Relaxed structures: amorphous Ge29Sb22Se49

A learned potential made each cell by melting and quenching, and DFT then relaxed it at 0 K.

A cell of the glass, with its volume free (Ge29Sb22Se49), relaxed in r2SCAN+rVV10:
100
Lattice="14.3536 0 0 0 14.3536 0 0 0 14.3536" pbc="T T T"
Se 0.045 7.174 0.06
Sb 10.683 6.828 0.168
Ge 13.53 2.859 0.449
Se 1.33 1.762 0.632
Se 7.24 9.826 0.572
Se 7.621 13.756 0.775
Se 6.497 5.84 0.915
Sb 7.41 1.971 1.186
Se 9.737 3.223 1.277
Se 11.832 14.125 1.435
Sb 0.066 10.195 1.491
Se 3.644 7.895 1.573
Ge 9.571 10.071 1.658
Ge 7.241 7.848 1.824
Se 0.629 12.584 2.294
Se 9.604 7.633 2.407
Ge 11.918 2.286 2.465
Se 4.391 11.43 2.821
Se 0.86 5.06 2.92
Se 3.817 2.607 3.202
Se 12.448 9.654 3.268
Ge 10.694 13.26 3.32
Sb 3.4 5.176 3.474
Ge 4.421 9.136 3.463
Sb 8.515 11.731 3.586
Se 7.314 1.117 3.712
Se 14.233 1.32 3.945
Ge 2.294 11.969 3.864
Se 6.631 8.424 4.028
Se 11.904 4.391 4.299
Ge 5.784 2.718 4.482
Ge 11.896 11.563 4.563
Se 6.641 4.876 4.733
Se 10.538 0.615 4.976
Sb 14.333 3.77 4.986
Se 2.72 13.997 4.969
Se 1.507 10.303 5.412
Sb 12.317 6.819 5.579
Se 9.867 10.76 5.567
Ge 12.811 0.391 5.653
Se 9.726 6.94 5.703
Se 3.017 5.322 6.04
Sb 3.602 8.976 6.028
Se 13.421 12.504 6.148
Sb 5.347 13.361 6.101
Se 5.632 10.684 6.497
Se 5.425 2.127 6.847
Ge 5.35 4.954 6.901
Se 9.31 2.698 7.223
Sb 2.83 1.856 7.32
Se 13.242 1.721 7.583
Se 12.542 9.154 7.556
Se 7.714 12.99 7.618
Se 12.478 5.207 7.66
Sb 3.065 13.31 7.813
Ge 9.396 6.774 8.023
Se 7.142 7.596 8.105
Sb 0.511 8.221 8.374
Ge 11.057 1.79 8.606
Ge 9.207 4.426 8.872
Ge 6.438 11.362 8.966
Ge 10.884 8.405 9.174
Ge 13.586 6.218 9.536
Se 10.648 14.082 9.54
Ge 8.186 0.208 9.624
Se 3.425 2.835 9.641
Sb 3.805 6.49 9.564
Se 9.9 10.469 9.657
Sb 3.602 9.394 9.767
Se 7.074 4.083 9.889
Se 4.9 13.328 9.89
Ge 6.454 6.379 10.065
Se 11.056 3.621 10.214
Sb 0.867 9.773 10.799
Sb 1.164 2.262 10.853
Se 11.977 7.331 10.988
Ge 0.481 4.804 11.18
Se 7.86 12.709 11.479
Ge 8.525 10.188 11.69
Ge 2.503 6.045 11.811
Se 7.826 7.335 11.768
Ge 4.319 12.252 11.963
Sb 5.048 9.723 12.219
Se 8.448 1.795 12.371
Se 2.007 12.779 12.383
Se 12.847 12.717 12.517
Se 12.458 1.82 12.834
Ge 1.528 8.063 12.764
Se 4.611 1.431 13.005
Ge 10.421 3.235 12.961
Ge 2.55 2.599 13.137
Ge 13.403 10.461 13.237
Ge 9.03 14.009 13.166
Sb 13.249 5.072 13.299
Se 3.506 4.773 13.531
Sb 8.378 5.393 13.488
Sb 10.727 9.768 13.584
Ge 10.973 12.655 13.945
Sb 3.798 13.626 14.157
Sb 2.904 9.816 14.285

A cell of the glass, with its volume free (Ge29Sb22Se49), relaxed in r2SCAN+rVV10:
100
Lattice="14.2712 0 0 0 14.2712 0 0 0 14.2712" pbc="T T T"
Se 13.59 5.341 0.173
Se 11.432 14.154 0.339
Sb 8.83 14.042 0.44
Se 9.908 5.58 0.501
Ge 11.235 2.318 0.603
Ge 2.747 3.006 0.639
Se 4.49 12.56 0.624
Ge 12.053 8.697 0.744
Se 0.555 13.575 0.657
Sb 1.588 8.615 0.757
Se 8.815 2.229 1.309
Se 8.032 9.664 1.603
Ge 11.957 4.582 1.795
Se 0.74 2.862 1.914
Sb 3.749 10.404 1.973
Se 4.521 2.65 2.312
Ge 10.28 9.43 2.34
Se 13.832 8.658 2.426
Ge 1.125 0.577 2.643
Sb 6.758 6.265 2.755
Se 2.565 6.122 3.068
Sb 13.742 11.682 3.078
Sb 7.047 11.533 3.242
Se 10.841 11.648 3.188
Ge 3.422 14.113 3.533
Se 2.301 11.702 3.8
Sb 4.569 4.718 3.903
Sb 7.358 2.096 3.955
Se 10.415 7.708 4.036
Se 13.522 14.235 4.026
Se 8.17 4.556 4.192
Ge 3.746 8.982 4.525
Se 13.496 5.635 4.702
Se 6.047 7.642 4.943
Ge 1.493 6.029 5.177
Ge 7.403 9.718 5.167
Se 9.414 1.626 5.51
Se 13.538 10.493 5.468
Ge 11.21 10.927 5.515
Se 5.511 12.915 5.459
Se 2.494 0.761 5.784
Ge 9.651 8.99 5.904
Se 5.743 2.399 6.243
Se 1.931 8.182 6.158
Ge 4.412 10.887 6.216
Sb 8.705 13.388 6.296
Ge 1.043 12.81 6.397
Se 2.336 4.303 6.645
Se 11.215 12.95 6.768
Ge 13.013 4.979 6.963
Se 10.643 5.15 6.985
Sb 4.579 0.248 7.308
Se 6.355 9.88 7.401
Sb 13.935 2.437 7.493
Ge 7.947 2.526 7.583
Se 2.964 11.769 7.886
Se 11.971 9.131 8.27
Se 7.946 0.239 8.537
Sb 3.763 7.776 8.488
Se 14.052 13.33 8.541
Ge 2.068 5.701 8.65
Sb 9.523 8.447 8.644
Sb 8.603 11.212 8.631
Se 11.634 1.763 8.704
Sb 13.89 6.831 8.674
Sb 10.378 4.077 9.337
Sb 1.63 9.495 9.572
Ge 0.117 3.275 10.034
Se 10.698 12.251 10.091
Ge 1.493 13.872 10.126
Se 5.992 2.427 10.247
Ge 3.481 1.943 10.363
Ge 12.39 10.216 10.548
Se 2.322 4.286 10.616
Se 5.291 7.943 10.722
Sb 12.7 5.243 10.806
Se 7.222 11.055 10.819
Sb 5.943 5.354 10.925
Ge 11.807 0.833 11.19
Se 8.452 5.9 11.309
Se 3.421 10.615 11.251
Se 0.089 1.358 11.542
Se 10.417 8.935 11.492
Sb 6.202 0.168 11.589
Se 0.299 8.313 11.645
Ge 1.554 12.034 11.97
Se 8.726 0.274 12.12
Sb 9.428 11.302 12.165
Se 11.1 3.034 12.434
Ge 3.645 8.242 12.595
Ge 3.369 1.43 13.047
Ge 8.74 4.037 13.039
Ge 0.447 10.182 13.215
Ge 11.796 6.693 13.401
Ge 2.601 13.412 13.717
Se 5.677 1.488 13.76
Sb 5.538 5.387 13.881
Se 12.519 10.813 13.923
Se 2.935 5.226 14.046
Se 5.602 7.959 14.159

A cell of the glass, with its volume free (Ge29Sb22Se49), relaxed in r2SCAN+rVV10:
100
Lattice="14.1362 0 0 0 14.1362 0 0 0 14.1362" pbc="T T T"
Sb 9.396 1.851 0.297
Se 12.835 7.248 0.59
Sb 0.923 4.089 0.767
Se 10.775 12.783 1.153
Se 4.016 14.11 1.155
Sb 5.348 2.262 1.5
Se 5.94 10.263 1.508
Ge 3.577 10.53 1.629
Sb 11.533 9.189 1.756
Se 0.247 13.882 1.861
Se 2.616 8.327 2.03
Sb 13.366 2.189 2.129
Se 11.308 4.612 2.075
Ge 3.03 3.456 2.349
Ge 4.853 7.192 2.341
Se 13.849 10.477 2.367
Ge 13.582 5.777 2.497
Se 8.262 7.094 2.696
Ge 8.835 2.378 2.91
Ge 2.409 14.089 2.878
Se 7.677 0.172 2.971
Ge 9.511 12.775 3.193
Se 8.722 10.548 3.433
Ge 10.212 6.077 3.525
Sb 6.565 4.278 3.647
Se 3.823 5.283 3.737
Ge 3.323 11.906 3.689
Se 2.409 1.951 4.191
Se 11.625 7.912 4.155
Sb 0.539 9.007 4.4
Se 5.535 12.206 4.52
Se 11.155 13.582 4.718
Ge 10.268 1.707 4.903
Se 5.036 8.308 5.149
Sb 6.063 1.968 5.274
Sb 7.366 7.003 5.322
Se 2.275 10.657 5.41
Se 12.434 2.658 5.478
Se 9.709 5.036 5.636
Sb 9.425 9.316 5.642
Se 12.946 10.509 5.843
Ge 5.297 10.496 6.219
Sb 7.985 13.387 6.748
Sb 13.454 0.593 6.763
Sb 11.975 5.664 6.879
Sb 8.502 2.045 6.952
Se 2.837 13.422 7.036
Se 3.472 5.132 7.197
Ge 4.642 3.04 7.262
Se 7.433 10.054 7.414
Se 0.613 7.704 7.737
Ge 12.844 9.185 7.771
Sb 10.426 12.249 7.782
Se 0.816 2.425 7.889
Ge 2.984 1.407 8.084
Se 10.903 7.82 8.088
Se 7.59 6.214 8.478
Sb 4.241 11.735 8.47
Se 11.644 0.317 8.648
Se 11.752 3.983 8.79
Se 4.322 8.239 8.977
Se 5.903 2.769 9.25
Ge 4.192 5.832 9.332
Sb 6.663 13.247 9.289
Ge 6.903 8.388 9.377
Se 12.976 10.795 9.506
Ge 8.879 11.782 9.998
Ge 0.863 7.808 10.102
Ge 6.394 4.953 10.265
Ge 3.053 0.986 10.55
Ge 13.841 1.445 10.63
Se 1.284 13.463 10.667
Se 9.065 2.866 10.788
Se 2.117 5.858 10.807
Sb 10.541 4.98 10.886
Se 1.763 9.84 10.943
Sb 9.306 9.272 11.034
Se 13.03 7.344 11.297
Ge 11.998 9.545 11.32
Ge 3.92 8.788 11.389
Se 9.836 13.393 11.52
Se 5.423 10.568 11.814
Se 1.784 2.556 11.867
Se 4.887 0.388 12.013
Ge 6.434 6.787 12.45
Se 12.512 4.076 12.482
Se 12.88 0.223 12.735
Sb 5.146 2.916 12.746
Ge 7.881 3.38 12.84
Ge 2.79 7.121 13.003
Ge 1.302 0.199 13.235
Se 12.666 10.752 13.27
Se 8.371 5.652 13.491
Ge 6.512 9.186 13.531
Se 8.838 9.958 13.505
Sb 8.635 13.2 13.797
Ge 12.024 2.17 13.87
Se 2.41 11.407 13.906
Se 4.662 5.857 13.993
Sb 0.683 9.324 13.988

A cell of the glass, with its volume free (Ge29Sb22Se49), relaxed in r2SCAN+rVV10:
100
Lattice="14.2253 0 0 0 14.2253 0 0 0 14.2253" pbc="T T T"
Ge 11.985 14.016 0.005
Se 11.063 5.874 0.072
Se 5.27 7.872 0.272
Ge 10.771 10.486 0.314
Se 10.838 2.178 0.514
Sb 13.127 7.343 0.493
Ge 3.895 1.081 0.704
Se 9.881 12.684 0.774
Se 5.217 3.107 1.3
Se 1.482 1.902 1.576
Ge 2.122 9.279 1.63
Ge 0.946 13.76 1.634
Ge 4.222 10.635 1.704
Sb 8.368 8.806 2.109
Se 0.036 10.5 2.117
Se 12.897 13.742 2.298
Sb 8.875 5.879 2.409
Ge 4.97 7.147 2.488
Se 3.146 5.627 2.696
Sb 11.129 9.27 2.664
Se 13.784 6.291 2.803
Ge 2.739 12.445 2.845
Se 4.281 0.1 3.129
Ge 1.66 7.402 3.219
Sb 7.941 12.065 3.265
Se 6.552 5.817 3.685
Ge 2.727 2.04 3.767
Se 4.681 9.169 3.772
Sb 8.887 1.038 3.964
Se 10.463 11.643 4.011
Se 11.865 3.741 4.28
Se 0.729 0.888 4.869
Sb 6.751 2.893 4.884
Sb 10.358 6.197 4.933
Sb 1.212 12.228 5.044
Se 8.731 8.495 5.166
Sb 0.091 4.254 5.304
Ge 1.843 7.596 5.746
Se 6.948 11.9 5.661
Sb 11.091 1.751 5.862
Ge 10.123 10.242 5.986
Ge 8.573 4.494 6.135
Se 12.379 9.512 6.19
Ge 7.905 14.058 6.182
Se 3.536 4.264 6.331
Sb 5.896 7.633 6.289
Se 3.239 13.104 6.388
Se 14.057 6.486 6.592
Se 1.638 9.837 6.611
Se 6.294 1.455 7.032
Ge 3.624 6.553 7.142
Sb 1.537 0.78 7.395
Se 13.737 3.024 7.566
Se 9.845 3.146 7.639
Se 7.378 5.894 7.78
Se 13.781 13.376 7.793
Se 9.627 13.768 7.861
Ge 9.323 11.376 8.066
Ge 3.369 11.005 8.169
Se 5.256 9.209 8.276
Se 10.625 7.021 8.525
Ge 12.052 8.891 8.476
Sb 3.953 3.033 8.555
Ge 14.189 4.514 9.412
Sb 5.437 12.937 9.353
Se 11.196 10.835 9.546
Ge 3.09 7.085 9.631
Sb 6.344 4.254 9.737
Se 14.091 8.451 9.661
Sb 7.257 10.704 9.803
Se 2.368 4.654 10.035
Se 2.01 10.885 10.346
Sb 13.915 13.239 10.383
Se 1.59 0.876 10.697
Se 5.31 6.487 10.709
Se 12.177 1.026 10.757
Ge 14.005 2.486 10.848
Ge 13.222 6.536 10.775
Se 10.679 3.998 11.005
Ge 10.663 6.595 11.025
Ge 6.27 0.284 11.381
Sb 8.913 0.483 11.406
Sb 3.846 12.028 11.697
Se 8.817 12.104 11.676
Se 5.072 2.376 11.775
Se 5.484 10.051 12.157
Sb 0.765 6.131 12.844
Se 12.394 10.535 12.768
Se 14.011 3.525 13.157
Ge 11.579 3.819 13.175
Se 7.337 5.155 13.208
Ge 4.877 5.656 13.249
Se 1.72 9.099 13.401
Se 1.009 13.024 13.531
Ge 6.648 2.958 13.629
Ge 7.234 11.281 13.61
Se 9.062 9.066 13.654
Se 5.992 13.64 13.657
Ge 0.158 10.853 13.989
Sb 8.314 0.914 14.209

A cell of the glass, with its volume free (Ge29Sb22Se49), relaxed in r2SCAN+rVV10:
100
Lattice="14.1761 0 0 0 14.1761 0 0 0 14.1761" pbc="T T T"
Se 9.955 8.17 0.084
Se 14.013 8.572 0.077
Se 8.035 4.682 0.337
Se 11.956 11.655 0.493
Se 4.992 6.613 0.708
Se 1.746 11.997 0.686
Ge 5.401 10.768 0.864
Se 13.981 1.53 1.321
Ge 10.399 5.055 1.272
Se 13.723 5.318 1.284
Sb 2.896 9.862 1.447
Ge 11.569 0.85 1.486
Ge 5.815 4.328 1.589
Sb 2.465 6.442 1.609
Ge 11.098 9.655 1.564
Se 4.654 0.738 2.102
Se 6.767 9.123 2.097
Ge 5.618 12.7 2.461
Se 7.894 13.375 2.496
Se 2.76 3.994 2.66
Se 10.917 2.959 2.855
Se 12.452 8.263 2.903
Sb 13.579 3.381 3.119
Ge 7.502 1.562 3.278
Se 9.815 10.645 3.422
Se 1.677 14.056 3.841
Se 6.349 5.056 3.916
Se 1.618 10.058 3.934
Ge 11.9 14.076 3.867
Ge 7.571 9.628 4.304
Se 12.593 11.8 4.251
Ge 4.149 4.457 4.562
Se 9.029 7.298 4.559
Se 4.608 8.097 4.695
Ge 11.044 8.922 4.772
Ge 0.681 12.133 4.752
Sb 9.525 0.473 4.944
Se 1.089 6.77 4.873
Ge 5.01 12.367 4.874
Ge 3.654 10.249 5.218
Se 11.916 5.397 5.281
Ge 4.379 2.174 5.599
Ge 3.321 14.078 5.594
Se 13.07 1.054 5.66
Se 6.676 1.55 5.659
Ge 3.253 6.472 5.877
Se 8.956 12.426 6.241
Ge 13.441 9.059 6.427
Ge 13.913 5.708 6.509
Sb 10.957 2.362 6.639
Sb 10.135 6.7 6.882
Se 0.69 3.589 7.033
Sb 6.512 12.759 7.076
Ge 1.109 11.916 7.184
Se 2.834 10.219 7.474
Se 8.751 4.548 7.604
Sb 1.904 0.166 7.945
Se 4.458 2.838 7.942
Sb 6.065 9.935 7.882
Se 13.479 7.302 8.204
Se 8.565 9.225 8.224
Se 13.456 10.788 8.259
Ge 2.481 4.153 8.515
Se 9.784 1.018 8.624
Sb 5.946 5.796 8.552
Sb 3.148 6.743 8.595
Sb 11.461 13.097 8.665
Se 13.353 0.549 9.46
Se 11.933 3.892 9.695
Ge 7.716 7.582 9.741
Ge 9.638 4.443 9.894
Se 3.158 13.197 9.893
Se 7.787 12.318 10.205
Sb 5.281 0.464 10.399
Se 1.863 3.047 10.517
Ge 11.407 1.638 10.564
Sb 1.116 9.23 10.66
Sb 5.705 10.862 10.684
Se 9.682 6.649 10.753
Sb 7.793 2.698 10.871
Se 10.803 10.237 11.109
Ge 4.112 2.761 11.268
Sb 5.861 4.829 11.272
Se 0.263 11.509 11.554
Sb 11.163 12.79 11.59
Se 0.34 5.777 11.716
Se 7.027 8.787 11.804
Sb 13.037 7.891 11.939
Ge 8.573 13.462 12.253
Se 3.06 8.749 12.436
Ge 9.139 9.818 12.717
Se 5.109 13.573 12.803
Sb 3.016 6.137 12.963
Se 11.048 3.973 13.305
Sb 13.644 3.766 13.373
Se 3.646 2.77 13.597
Sb 8.233 2.098 13.709
Ge 14.084 10.903 13.828
Se 8.369 11.665 13.924
Ge 5.538 1.359 14.116

A cell of the glass, with its volume free (Ge29Sb22Se49), relaxed in r2SCAN+rVV10:
100
Lattice="14.3147 0 0 0 14.3147 0 0 0 14.3147" pbc="T T T"
Se 4.457 0.818 0.022
Se 11.93 7.107 0.055
Se 5.995 11.388 0.054
Se 5.465 7.808 0.216
Sb 10.36 1.254 0.377
Ge 12.31 10.707 0.532
Sb 0.928 12.949 1.017
Se 9.935 10.703 1.113
Se 8.627 13.759 1.105
Ge 12.095 4.583 1.186
Sb 7.725 1.923 1.338
Ge 9.696 7.499 1.264
Se 2.251 6.021 1.708
Sb 0.697 1.412 1.813
Sb 13.335 8.495 1.78
Se 12.841 12.63 1.924
Ge 3.347 1.805 1.973
Ge 3.551 4.251 2.526
Se 9.874 5.212 2.55
Se 11.463 1.887 2.682
Se 5.907 4.84 2.652
Se 13.514 5.216 3.177
Sb 4.609 8.834 3.186
Se 7.256 8.904 3.192
Ge 2.102 12.014 3.295
Sb 4.804 11.825 3.442
Se 11.465 8.496 3.631
Ge 4.423 0.435 3.804
Sb 9.051 2.153 3.908
Ge 11.54 6.12 3.988
Se 1.342 9.844 4.058
Sb 9.944 13.747 4.199
Se 3.111 4.124 4.922
Ge 5.477 4.07 4.89
Se 6.165 1.757 4.979
Se 7.714 12.706 5.128
Sb 8.293 10.146 5.213
Se 0.118 2.183 5.341
Se 1.144 13.037 5.322
Ge 4.828 7.837 5.629
Ge 12.05 2.508 5.809
Sb 2.847 0.655 6.022
Ge 4.349 11.435 6.032
Se 10.968 5.52 6.206
Ge 1.958 10.746 6.291
Se 11.04 0.211 6.491
Sb 6.534 5.914 6.53
Se 2.709 7.801 6.782
Sb 6.108 9.735 7.065
Sb 11.853 7.681 7.32
Se 4.422 13.352 7.421
Sb 8.309 1.456 7.597
Ge 0.662 1.847 7.745
Se 11.483 11.096 8.124
Se 9.398 8.128 8.199
Se 1.441 4.256 8.272
Se 12.361 2.593 8.382
Se 4.844 5.273 8.373
Ge 0.545 10.326 8.517
Sb 7.74 11.806 8.708
Se 5.915 1.954 8.804
Se 9.109 3.65 8.803
Se 0.294 12.827 8.906
Sb 4.046 7.749 9.039
Ge 13.656 4.415 9.209
Sb 12.014 13.305 9.434
Se 12.665 6.589 9.522
Ge 9.774 10.159 9.501
Se 8.83 14.112 9.675
Se 2.718 10.684 9.876
Ge 6.748 3.905 10.17
Se 3.155 0.18 10.575
Se 2.142 7.001 10.646
Se 6.095 11.525 10.617
Se 6.953 7.581 10.839
Ge 6.607 0.631 10.908
Ge 10.116 2.319 10.854
Sb 9.491 6.692 10.989
Ge 1.55 12.707 11.159
Se 4.068 3.484 11.421
Se 13.723 9.432 11.449
Ge 1.733 9.199 11.545
Ge 13.372 3.678 11.56
Se 10.5 9.113 11.612
Se 11.381 12.433 11.806
Se 13.646 1.306 11.906
Se 7.928 2.383 12.118
Se 11.131 4.191 12.173
Ge 3.107 1.543 12.494
Sb 7.561 12.57 12.602
Ge 13.494 11.56 12.752
Ge 6.525 6.408 12.876
Ge 4.848 9.656 12.881
Se 0.444 4.463 13.353
Ge 0.915 2.094 13.542
Se 8.772 5.933 13.524
Sb 8.416 9.97 13.451
Sb 5.111 4.304 13.647
Se 2.487 9.891 13.683
Ge 3.289 6.408 13.833
